Relaxed structures from a DFT study of the reaction AsH2* → AsH* + H* (decomposition of an adsorbed fragment; the group's H moves to a surface Ge atom that is three or more bonds from its site, and its As atom bonds to a surface Ge atom that is two bonds from its site) at the two atoms of one dimer (Ge-AsH2 and Ge-H) on otherwise clean Si(001)-2×1, with its top layer of Ge

They can include metastable forms and reference structures, such as a clean host or a free molecule. Learned potentials proposed many of the starting structures, and made any amorphous part.

A slab (AsGe16H35Si96), relaxed in r2SCAN+rVV10 with the first 64 atoms held:
148
Lattice="15.3748 0 0 0 15.3748 0 0 0 25" pbc="T T F"
H 1.922 0.789 6
H 5.766 0.789 6
H 9.609 0.789 6
H 13.453 0.789 6
H 1.922 3.055 6
H 5.766 3.055 6
H 9.609 3.055 6
H 13.453 3.055 6
H 1.922 4.633 6
H 5.766 4.633 6
H 9.609 4.633 6
H 13.453 4.633 6
H 1.922 6.899 6
H 5.766 6.899 6
H 9.609 6.899 6
H 13.453 6.899 6
H 1.922 8.476 6
H 5.766 8.476 6
H 9.609 8.476 6
H 13.453 8.476 6
H 1.922 10.742 6
H 5.766 10.742 6
H 9.609 10.742 6
H 13.453 10.742 6
H 1.922 12.32 6
H 5.766 12.32 6
H 9.609 12.32 6
H 13.453 12.32 6
H 1.922 14.586 6
H 5.766 14.586 6
H 9.609 14.586 6
H 13.453 14.586 6
Si 1.922 1.922 6.968
Si 5.766 1.922 6.968
Si 9.609 1.922 6.968
Si 13.453 1.922 6.968
Si 1.922 5.766 6.968
Si 5.766 5.766 6.968
Si 9.609 5.766 6.968
Si 13.453 5.766 6.968
Si 1.922 9.609 6.968
Si 5.766 9.609 6.968
Si 9.609 9.609 6.968
Si 13.453 9.609 6.968
Si 1.922 13.453 6.968
Si 5.766 13.453 6.968
Si 9.609 13.453 6.968
Si 13.453 13.453 6.968
Si 0 1.922 8.327
Si 3.844 1.922 8.327
Si 7.687 1.922 8.327
Si 11.531 1.922 8.327
Si 0 5.766 8.327
Si 3.844 5.766 8.327
Si 7.687 5.766 8.327
Si 11.531 5.766 8.327
Si 0 9.609 8.327
Si 3.844 9.609 8.327
Si 7.687 9.609 8.327
Si 11.531 9.609 8.327
Si 0 13.453 8.327
Si 3.844 13.453 8.327
Si 7.687 13.453 8.327
Si 11.531 13.453 8.327
Si 3.895 0 9.684
Si 7.677 0 9.686
Si 11.581 0 9.686
Si 15.359 0 9.687
Si 3.86 3.844 9.685
Si 7.638 3.843 9.685
Si 11.545 3.84 9.68
Si 15.327 3.843 9.683
Si 3.896 7.687 9.686
Si 7.665 7.687 9.68
Si 11.575 7.687 9.682
Si 15.361 7.687 9.686
Si 3.86 11.531 9.685
Si 7.638 11.532 9.685
Si 11.545 11.534 9.679
Si 15.327 11.532 9.683
Si 1.945 0 10.963
Si 9.635 -0.001 10.972
Si 1.901 3.845 10.964
Si 9.592 3.84 10.961
Si 1.946 7.688 10.966
Si 9.623 7.688 10.955
Si 1.901 11.531 10.964
Si 9.592 11.532 10.961
Si 5.79 0 11.12
Si 13.474 0 11.125
Si 5.743 3.848 11.123
Si 13.429 3.837 11.112
Si 5.788 7.688 11.126
Si 13.469 7.687 11.115
Si 5.743 11.528 11.122
Si 13.428 11.537 11.112
Si 1.92 1.922 12.299
Si 9.604 1.923 12.309
Si 1.924 5.765 12.303
Si 9.575 5.762 12.275
Si 1.923 9.61 12.304
Si 9.571 9.611 12.279
Si 9.604 13.449 12.306
Si 1.92 13.453 12.3
Si 5.762 1.922 12.514
Si 13.449 1.924 12.521
Si 5.779 5.764 12.524
Si 13.463 5.76 12.503
Si 5.778 9.612 12.524
Si 13.461 9.614 12.503
Si 5.763 13.453 12.515
Si 13.449 13.451 12.522
Si 11.442 5.797 13.739
Si 11.441 9.579 13.74
Si 3.768 1.794 13.792
Si 11.453 1.787 13.806
Si 7.752 2.05 13.8
Si 0.073 2.05 13.793
Si 0.074 5.632 13.794
Si 7.787 5.681 13.785
Si 3.777 5.896 13.793
Si 3.776 9.481 13.793
Si 0.072 9.74 13.794
Si 7.782 9.696 13.79
Si 0.072 13.322 13.794
Si 7.754 13.324 13.798
Si 3.768 13.582 13.793
Si 11.452 13.589 13.805
Ge 0.935 -0.001 14.602
Ge 8.614 0 14.608
Ge 2.911 3.847 14.604
Ge 10.526 3.8 14.631
Ge 0.928 7.686 14.6
Ge 2.911 11.529 14.604
Ge 10.526 11.577 14.631
Ge 8.271 7.686 14.997
Ge 10.767 7.688 15.034
Ge 3.316 0.001 15.406
Ge 10.998 0 15.413
Ge 0.526 3.841 15.409
Ge 8.15 3.864 15.399
Ge 3.31 7.689 15.403
Ge 0.526 11.531 15.409
Ge 8.151 11.514 15.4
H 11.376 7.688 16.444
H 6.024 7.523 16.823
As 7.471 7.547 17.302
H 7.443 9.064 17.431

A slab (AsGe16H35Si96), relaxed in r2SCAN+rVV10 with the first 64 atoms held:
148
Lattice="15.3748 0 0 0 15.3748 0 0 0 25" pbc="T T F"
H 1.922 0.789 6
H 5.766 0.789 6
H 9.609 0.789 6
H 13.453 0.789 6
H 1.922 3.055 6
H 5.766 3.055 6
H 9.609 3.055 6
H 13.453 3.055 6
H 1.922 4.633 6
H 5.766 4.633 6
H 9.609 4.633 6
H 13.453 4.633 6
H 1.922 6.899 6
H 5.766 6.899 6
H 9.609 6.899 6
H 13.453 6.899 6
H 1.922 8.476 6
H 5.766 8.476 6
H 9.609 8.476 6
H 13.453 8.476 6
H 1.922 10.742 6
H 5.766 10.742 6
H 9.609 10.742 6
H 13.453 10.742 6
H 1.922 12.32 6
H 5.766 12.32 6
H 9.609 12.32 6
H 13.453 12.32 6
H 1.922 14.586 6
H 5.766 14.586 6
H 9.609 14.586 6
H 13.453 14.586 6
Si 1.922 1.922 6.968
Si 5.766 1.922 6.968
Si 9.609 1.922 6.968
Si 13.453 1.922 6.968
Si 1.922 5.766 6.968
Si 5.766 5.766 6.968
Si 9.609 5.766 6.968
Si 13.453 5.766 6.968
Si 1.922 9.609 6.968
Si 5.766 9.609 6.968
Si 9.609 9.609 6.968
Si 13.453 9.609 6.968
Si 1.922 13.453 6.968
Si 5.766 13.453 6.968
Si 9.609 13.453 6.968
Si 13.453 13.453 6.968
Si 0 1.922 8.327
Si 3.844 1.922 8.327
Si 7.687 1.922 8.327
Si 11.531 1.922 8.327
Si 0 5.766 8.327
Si 3.844 5.766 8.327
Si 7.687 5.766 8.327
Si 11.531 5.766 8.327
Si 0 9.609 8.327
Si 3.844 9.609 8.327
Si 7.687 9.609 8.327
Si 11.531 9.609 8.327
Si 0 13.453 8.327
Si 3.844 13.453 8.327
Si 7.687 13.453 8.327
Si 11.531 13.453 8.327
Si 3.891 0.002 9.691
Si 7.669 0 9.69
Si 11.556 0.007 9.705
Si 15.345 0.001 9.691
Si 3.855 3.837 9.677
Si 7.645 3.839 9.675
Si 11.572 3.827 9.663
Si 15.332 3.84 9.683
Si 3.889 7.696 9.675
Si 7.671 7.693 9.672
Si 11.6 7.703 9.663
Si 15.367 7.689 9.684
Si 3.865 11.528 9.695
Si 7.639 11.529 9.696
Si 11.525 11.525 9.699
Si 15.32 11.531 9.686
Si 9.617 3.798 10.915
Si 9.649 7.729 10.911
Si 1.934 0.001 10.964
Si 9.601 0.016 11.009
Si 1.905 3.844 10.967
Si 1.949 7.69 10.966
Si 1.897 11.533 10.965
Si 9.57 11.509 11.011
Si 5.791 0.002 11.133
Si 13.456 0.007 11.138
Si 5.743 3.828 11.098
Si 13.442 3.829 11.117
Si 5.78 7.713 11.098
Si 13.481 7.691 11.114
Si 5.752 11.523 11.146
Si 13.42 11.534 11.122
Si 9.731 5.765 12.108
Si 1.907 1.921 12.301
Si 1.95 5.767 12.304
Si 1.915 9.612 12.302
Si 9.595 13.449 12.326
Si 1.914 13.455 12.302
Si 9.588 1.948 12.356
Si 5.753 5.769 12.435
Si 9.542 9.573 12.353
Si 5.756 1.931 12.536
Si 13.417 1.925 12.547
Si 13.493 5.762 12.492
Si 13.453 9.609 12.516
Si 5.763 13.455 12.533
Si 13.439 13.451 12.529
Si 5.782 9.598 12.558
Si 7.868 5.782 13.429
Si 11.465 5.759 13.689
Si 3.753 1.793 13.793
Si 11.403 1.853 13.834
Si 0.059 2.055 13.797
Si 0.098 5.636 13.787
Si 3.806 5.897 13.797
Si 3.764 9.482 13.793
Si 11.438 9.562 13.777
Si 0.071 9.738 13.801
Si 0.067 13.325 13.797
Si 7.754 13.33 13.825
Si 3.76 13.584 13.798
Si 11.445 13.585 13.822
Si 7.719 2.035 13.887
Si 7.751 9.63 13.918
Ge 0.924 0.004 14.607
Ge 2.919 3.852 14.603
Ge 0.945 7.688 14.605
Ge 2.904 11.531 14.609
Ge 10.528 11.566 14.651
Ge 8.659 15.362 14.675
Ge 10.874 3.87 15.004
Ge 8.388 4.102 15.012
Ge 8.316 7.493 15.001
Ge 10.809 7.622 15.018
Ge 3.306 0.002 15.412
Ge 11.039 0.021 15.423
Ge 0.537 3.849 15.408
Ge 3.33 7.69 15.408
Ge 0.523 11.534 15.41
Ge 8.163 11.519 15.438
H 6.219 5.767 16.244
H 11.414 3.962 16.44
H 11.402 7.595 16.434
As 7.645 5.782 16.798

A slab (AsGe16H35Si96), relaxed in r2SCAN+rVV10 with the first 64 atoms held:
148
Lattice="15.3748 0 0 0 15.3748 0 0 0 25" pbc="T T F"
H 1.922 0.789 6
H 5.766 0.789 6
H 9.609 0.789 6
H 13.453 0.789 6
H 1.922 3.055 6
H 5.766 3.055 6
H 9.609 3.055 6
H 13.453 3.055 6
H 1.922 4.633 6
H 5.766 4.633 6
H 9.609 4.633 6
H 13.453 4.633 6
H 1.922 6.899 6
H 5.766 6.899 6
H 9.609 6.899 6
H 13.453 6.899 6
H 1.922 8.476 6
H 5.766 8.476 6
H 9.609 8.476 6
H 13.453 8.476 6
H 1.922 10.742 6
H 5.766 10.742 6
H 9.609 10.742 6
H 13.453 10.742 6
H 1.922 12.32 6
H 5.766 12.32 6
H 9.609 12.32 6
H 13.453 12.32 6
H 1.922 14.586 6
H 5.766 14.586 6
H 9.609 14.586 6
H 13.453 14.586 6
Si 1.922 1.922 6.968
Si 5.766 1.922 6.968
Si 9.609 1.922 6.968
Si 13.453 1.922 6.968
Si 1.922 5.766 6.968
Si 5.766 5.766 6.968
Si 9.609 5.766 6.968
Si 13.453 5.766 6.968
Si 1.922 9.609 6.968
Si 5.766 9.609 6.968
Si 9.609 9.609 6.968
Si 13.453 9.609 6.968
Si 1.922 13.453 6.968
Si 5.766 13.453 6.968
Si 9.609 13.453 6.968
Si 13.453 13.453 6.968
Si 0 1.922 8.327
Si 3.844 1.922 8.327
Si 7.687 1.922 8.327
Si 11.531 1.922 8.327
Si 0 5.766 8.327
Si 3.844 5.766 8.327
Si 7.687 5.766 8.327
Si 11.531 5.766 8.327
Si 0 9.609 8.327
Si 3.844 9.609 8.327
Si 7.687 9.609 8.327
Si 11.531 9.609 8.327
Si 0 13.453 8.327
Si 3.844 13.453 8.327
Si 7.687 13.453 8.327
Si 11.531 13.453 8.327
Si 3.894 0 9.689
Si 7.681 0.01 9.704
Si 11.559 0.008 9.709
Si 3.856 3.836 9.673
Si 7.64 3.838 9.671
Si 11.577 3.827 9.657
Si 15.339 3.838 9.677
Si 3.884 7.696 9.672
Si 7.665 7.692 9.669
Si 11.595 7.702 9.664
Si 15.366 7.691 9.681
Si 3.862 11.527 9.698
Si 7.639 11.529 9.698
Si 11.52 11.528 9.706
Si 15.313 11.53 9.689
Si 15.35 15.373 9.689
Si 9.619 3.814 10.903
Si 9.638 7.771 10.909
Si 9.618 0.013 11.037
Si 1.908 3.842 10.964
Si 1.946 7.691 10.965
Si 1.891 11.53 10.966
Si 9.564 11.524 11.02
Si 1.938 15.368 10.963
Si 5.74 3.825 11.097
Si 13.448 3.822 11.103
Si 5.773 7.721 11.092
Si 13.48 7.705 11.107
Si 5.75 11.517 11.145
Si 13.416 11.528 11.13
Si 5.791 15.362 11.132
Si 13.464 15.352 11.134
Si 9.689 5.788 12.077
Si 1.912 1.918 12.294
Si 1.945 5.765 12.298
Si 1.912 9.609 12.307
Si 1.912 13.45 12.307
Si 9.568 1.996 12.382
Si 5.729 5.774 12.421
Si 9.554 9.591 12.37
Si 9.608 13.456 12.357
Si 5.738 1.919 12.524
Si 13.458 1.909 12.518
Si 13.517 5.76 12.458
Si 13.424 9.604 12.534
Si 5.773 13.444 12.538
Si 5.796 9.595 12.564
Si 13.414 13.438 12.551
Si 7.836 5.791 13.42
Si 11.482 5.808 13.623
Si 11.481 1.728 13.839
Si 3.748 1.782 13.795
Si 0.076 2.04 13.796
Si 0.099 5.637 13.785
Si 3.795 5.898 13.795
Si 3.769 9.479 13.789
Si 11.408 9.614 13.798
Si 0.056 9.738 13.797
Si 7.748 13.25 13.845
Si 0.055 13.311 13.797
Si 11.413 13.455 13.838
Si 3.764 13.574 13.795
Si 7.69 1.973 13.88
Si 7.763 9.655 13.923
Ge 2.917 3.847 14.595
Ge 10.713 3.808 14.59
Ge 0.937 7.694 14.603
Ge 2.905 11.523 14.61
Ge 0.927 15.356 14.606
Ge 8.627 15.288 14.663
Ge 8.272 4.068 14.988
Ge 8.326 7.493 14.987
Ge 10.816 7.634 15.001
Ge 10.769 11.514 15.092
Ge 0.533 3.843 15.402
Ge 3.323 7.691 15.405
Ge 0.521 11.525 15.412
Ge 11.013 15.3 15.392
Ge 3.309 15.364 15.411
Ge 8.224 11.488 15.48
H 6.275 5.757 16.346
H 11.407 7.512 16.413
H 11.503 11.503 16.448
As 7.732 5.777 16.81

A slab (AsGe16H35Si96), relaxed in r2SCAN+rVV10 with the first 64 atoms held:
148
Lattice="15.3748 0 0 0 15.3748 0 0 0 25" pbc="T T F"
H 1.922 0.789 6
H 5.766 0.789 6
H 9.609 0.789 6
H 13.453 0.789 6
H 1.922 3.055 6
H 5.766 3.055 6
H 9.609 3.055 6
H 13.453 3.055 6
H 1.922 4.633 6
H 5.766 4.633 6
H 9.609 4.633 6
H 13.453 4.633 6
H 1.922 6.899 6
H 5.766 6.899 6
H 9.609 6.899 6
H 13.453 6.899 6
H 1.922 8.476 6
H 5.766 8.476 6
H 9.609 8.476 6
H 13.453 8.476 6
H 1.922 10.742 6
H 5.766 10.742 6
H 9.609 10.742 6
H 13.453 10.742 6
H 1.922 12.32 6
H 5.766 12.32 6
H 9.609 12.32 6
H 13.453 12.32 6
H 1.922 14.586 6
H 5.766 14.586 6
H 9.609 14.586 6
H 13.453 14.586 6
Si 1.922 1.922 6.968
Si 5.766 1.922 6.968
Si 9.609 1.922 6.968
Si 13.453 1.922 6.968
Si 1.922 5.766 6.968
Si 5.766 5.766 6.968
Si 9.609 5.766 6.968
Si 13.453 5.766 6.968
Si 1.922 9.609 6.968
Si 5.766 9.609 6.968
Si 9.609 9.609 6.968
Si 13.453 9.609 6.968
Si 1.922 13.453 6.968
Si 5.766 13.453 6.968
Si 9.609 13.453 6.968
Si 13.453 13.453 6.968
Si 0 1.922 8.327
Si 3.844 1.922 8.327
Si 7.687 1.922 8.327
Si 11.531 1.922 8.327
Si 0 5.766 8.327
Si 3.844 5.766 8.327
Si 7.687 5.766 8.327
Si 11.531 5.766 8.327
Si 0 9.609 8.327
Si 3.844 9.609 8.327
Si 7.687 9.609 8.327
Si 11.531 9.609 8.327
Si 0 13.453 8.327
Si 3.844 13.453 8.327
Si 7.687 13.453 8.327
Si 11.531 13.453 8.327
Si 3.888 0.006 9.687
Si 11.556 0.007 9.709
Si 15.345 0.004 9.689
Si 3.853 3.837 9.682
Si 7.64 3.84 9.675
Si 11.567 3.825 9.667
Si 15.327 3.841 9.683
Si 3.886 7.693 9.672
Si 7.673 7.694 9.675
Si 11.599 7.704 9.666
Si 15.365 7.686 9.683
Si 3.864 11.528 9.693
Si 7.64 11.529 9.691
Si 11.533 11.524 9.694
Si 15.324 11.531 9.682
Si 7.677 15.372 9.699
Si 9.606 3.796 10.915
Si 9.651 7.702 10.921
Si 1.934 0.006 10.962
Si 9.611 0.034 11.034
Si 1.899 3.846 10.968
Si 1.947 7.685 10.965
Si 1.899 11.533 10.964
Si 9.575 11.5 10.998
Si 5.787 0.021 11.123
Si 13.46 0.028 11.136
Si 5.741 3.831 11.102
Si 13.44 3.834 11.119
Si 5.776 7.695 11.091
Si 13.481 7.67 11.113
Si 5.754 11.524 11.14
Si 13.425 11.533 11.118
Si 9.755 5.746 12.13
Si 1.905 1.923 12.305
Si 1.948 5.767 12.309
Si 1.911 9.61 12.296
Si 9.544 9.569 12.34
Si 9.603 13.43 12.319
Si 1.914 13.457 12.295
Si 9.601 1.968 12.39
Si 5.767 1.938 12.545
Si 5.767 5.765 12.45
Si 13.456 5.755 12.512
Si 5.75 9.588 12.536
Si 13.469 9.597 12.494
Si 5.731 13.471 12.507
Si 13.464 13.463 12.506
Si 13.394 1.937 12.559
Si 7.887 5.76 13.436
Si 11.449 5.613 13.747
Si 11.459 9.503 13.746
Si 3.756 1.8 13.789
Si 0.047 2.066 13.793
Si 0.081 5.631 13.781
Si 3.809 5.895 13.798
Si 3.75 9.475 13.795
Si 0.072 9.732 13.796
Si 0.075 13.335 13.792
Si 7.731 13.48 13.768
Si 3.75 13.595 13.8
Si 11.483 13.633 13.804
Si 11.4 2.02 13.874
Si 7.716 2.123 13.921
Si 7.719 9.511 13.876
Ge 0.92 0.021 14.604
Ge 2.916 3.855 14.607
Ge 0.936 7.675 14.603
Ge 2.899 11.533 14.599
Ge 10.752 11.564 14.623
Ge 8.691 0.097 14.685
Ge 8.344 7.455 15.023
Ge 10.839 7.558 15.002
Ge 8.294 11.532 15.03
Ge 8.528 4.136 15.053
Ge 3.303 0.014 15.412
Ge 11.067 0.088 15.367
Ge 0.53 3.852 15.407
Ge 11.062 3.891 15.431
Ge 3.322 7.684 15.41
Ge 0.517 11.535 15.402
H 6.184 5.767 16.127
H 11.41 7.615 16.427
H 7.98 11.591 16.529
As 7.565 5.788 16.788
